Relaxed structures: ZrMn6GaGe5

In ZrMn6GaGe5, one Ge atom in 15 (site 4 of 4) was replaced by Al or Si. All runs used one cell of 39 atoms, in which the atoms and the lattice relaxed.

ZrMn6GaGe5 (P-6m2), spin-polarized, relaxed in r2SCAN:
{"group": "P-6m2", "cell": {"a": 5.096, "c": 8.211}, "sites": [["Ga", "1f", "2/3", "1/3", 0.5], ["Ge", "1c", "1/3", "2/3", 0], ["Ge", "1d", "1/3", "2/3", 0.5], ["Ge", "1e", "2/3", "1/3", 0], ["Ge", "2g", 0, 0, 0.3383], ["Mn", "6n", 0.0009, 0.5005, 0.2479], ["Zr", "1a", 0, 0, 0]]}

ZrMn6GaGe5 (P-6m2), spin-polarized, relaxed in r2SCAN+rVV10:
{"group": "P-6m2", "cell": {"a": 5.077, "c": 8.182}, "sites": [["Ga", "1f", "2/3", "1/3", 0.5], ["Ge", "1c", "1/3", "2/3", 0], ["Ge", "1d", "1/3", "2/3", 0.5], ["Ge", "1e", "2/3", "1/3", 0], ["Ge", "2g", 0, 0, 0.3387], ["Mn", "6n", 0.0009, 0.5004, 0.2478], ["Zr", "1a", 0, 0, 0]]}

Al substituting for Ge (site 4 of 4) in ZrMn6GaGe5 (P-6m2), 1 in 15, spin-polarized, relaxed in r2SCAN:
{"group": "P31m", "cell": {"a": 8.829, "c": 8.219}, "sites": [["Al", "1a", 0, 0, 0.6464], ["Ga", "3c", 0, 0.6721, 0.5019], ["Ge", "1a", 0, 0, 0.3258], ["Ge", "2b", "1/3", "2/3", 0.3392], ["Ge", "2b", "1/3", "2/3", 0.6621], ["Ge", "3c", 0, 0.3282, 0.5026], ["Ge", "3c", 0, 0.3349, 0.0004], ["Ge", "3c", 0, 0.665, 0.0004], ["Mn", "3c", 0, 0.4995, 0.7517], ["Mn", "3c", 0, 0.4995, 0.2514], ["Mn", "6d", 0.1664, 0.3334, 0.7548], ["Mn", "6d", 0.1665, 0.334, 0.2466], ["Zr", "1a", 0, 0, 0.991], ["Zr", "2b", "1/3", "2/3", 0.0003]]}

Al substituting for Ge (site 4 of 4) in ZrMn6GaGe5 (P-6m2), 1 in 15, spin-polarized, relaxed in PBEsol:
{"group": "P31m", "cell": {"a": 8.715, "c": 8.075}, "sites": [["Al", "1a", 0, 0, 0.3504], ["Ga", "3c", 0, 0.3298, 0.4985], ["Ge", "1a", 0, 0, 0.6713], ["Ge", "2b", "1/3", "2/3", 0.3399], ["Ge", "2b", "1/3", "2/3", 0.6598], ["Ge", "3c", 0, 0.3342, 0.9996], ["Ge", "3c", 0, 0.6658, 0.9997], ["Ge", "3c", 0, 0.6706, 0.4978], ["Mn", "3c", 0, 0.5004, 0.2472], ["Mn", "3c", 0, 0.5004, 0.7508], ["Mn", "6d", 0.1669, 0.8325, 0.245], ["Mn", "6d", 0.1669, 0.8322, 0.7539], ["Zr", "1a", 0, 0, 0.0058], ["Zr", "2b", "1/3", "2/3", 0.9996]]}

Al substituting for Ge (site 4 of 4) in ZrMn6GaGe5 (P-6m2), 1 in 15, spin-polarized, relaxed in r2SCAN+rVV10:
{"group": "P31m", "cell": {"a": 8.797, "c": 8.188}, "sites": [["Al", "1a", 0, 0, 0.6464], ["Ga", "3c", 0, 0.6719, 0.5019], ["Ge", "1a", 0, 0, 0.3263], ["Ge", "2b", "1/3", "2/3", 0.3396], ["Ge", "2b", "1/3", "2/3", 0.6616], ["Ge", "3c", 0, 0.3283, 0.5025], ["Ge", "3c", 0, 0.3349, 0.0005], ["Ge", "3c", 0, 0.6651, 0.0005], ["Mn", "3c", 0, 0.4995, 0.7518], ["Mn", "3c", 0, 0.4996, 0.2511], ["Mn", "6d", 0.1665, 0.3336, 0.7548], ["Mn", "6d", 0.1665, 0.3341, 0.2466], ["Zr", "1a", 0, 0, 0.9912], ["Zr", "2b", "1/3", "2/3", 0.0004]]}

Si substituting for Ge (site 4 of 4) in ZrMn6GaGe5 (P-6m2), 1 in 15, spin-polarized, relaxed in r2SCAN:
{"group": "P31m", "cell": {"a": 8.811, "c": 8.2}, "sites": [["Ga", "3c", 0, 0.6682, 0.5001], ["Ge", "1a", 0, 0, 0.3425], ["Ge", "2b", "1/3", "2/3", 0.3386], ["Ge", "2b", "1/3", "2/3", 0.6617], ["Ge", "3c", 0, 0.3319, 0.5002], ["Ge", "3c", 0, 0.3334, 0.9997], ["Ge", "3c", 0, 0.6665, 0.9997], ["Mn", "3c", 0, 0.4995, 0.7516], ["Mn", "3c", 0, 0.4995, 0.2484], ["Mn", "6d", 0.1645, 0.3299, 0.7516], ["Mn", "6d", 0.1661, 0.3332, 0.2474], ["Si", "1a", 0, 0, 0.6638], ["Zr", "1a", 0, 0, 0.0005], ["Zr", "2b", "1/3", "2/3", 0.9998]]}

Si substituting for Ge (site 4 of 4) in ZrMn6GaGe5 (P-6m2), 1 in 15, spin-polarized, relaxed in PBEsol:
{"group": "P31m", "cell": {"a": 8.703, "c": 8.062}, "sites": [["Ga", "3c", 0, 0.6678, 0.5], ["Ge", "1a", 0, 0, 0.3444], ["Ge", "2b", "1/3", "2/3", 0.3398], ["Ge", "2b", "1/3", "2/3", 0.6603], ["Ge", "3c", 0, 0.3321, 0.5001], ["Ge", "3c", 0, 0.3335, 0.9997], ["Ge", "3c", 0, 0.6665, 0.9997], ["Mn", "3c", 0, 0.4996, 0.7526], ["Mn", "3c", 0, 0.4996, 0.2471], ["Mn", "6d", 0.1647, 0.33, 0.7526], ["Mn", "6d", 0.1663, 0.3334, 0.2464], ["Si", "1a", 0, 0, 0.6626], ["Zr", "1a", 0, 0, 0.0016], ["Zr", "2b", "1/3", "2/3", 0.9998]]}

Si substituting for Ge (site 4 of 4) in ZrMn6GaGe5 (P-6m2), 1 in 15, spin-polarized, relaxed in r2SCAN+rVV10:
{"group": "P31m", "cell": {"a": 8.78, "c": 8.172}, "sites": [["Ga", "3c", 0, 0.3319, 0.5], ["Ge", "1a", 0, 0, 0.6571], ["Ge", "2b", "1/3", "2/3", 0.3387], ["Ge", "2b", "1/3", "2/3", 0.661], ["Ge", "3c", 0, 0.3335, 0.0003], ["Ge", "3c", 0, 0.6665, 0.0003], ["Ge", "3c", 0, 0.668, 0.4998], ["Mn", "3c", 0, 0.5005, 0.7517], ["Mn", "3c", 0, 0.5005, 0.2484], ["Mn", "6d", 0.1646, 0.8346, 0.2483], ["Mn", "6d", 0.1661, 0.833, 0.7526], ["Si", "1a", 0, 0, 0.3368], ["Zr", "1a", 0, 0, 0.9994], ["Zr", "2b", "1/3", "2/3", 0.0002]]}
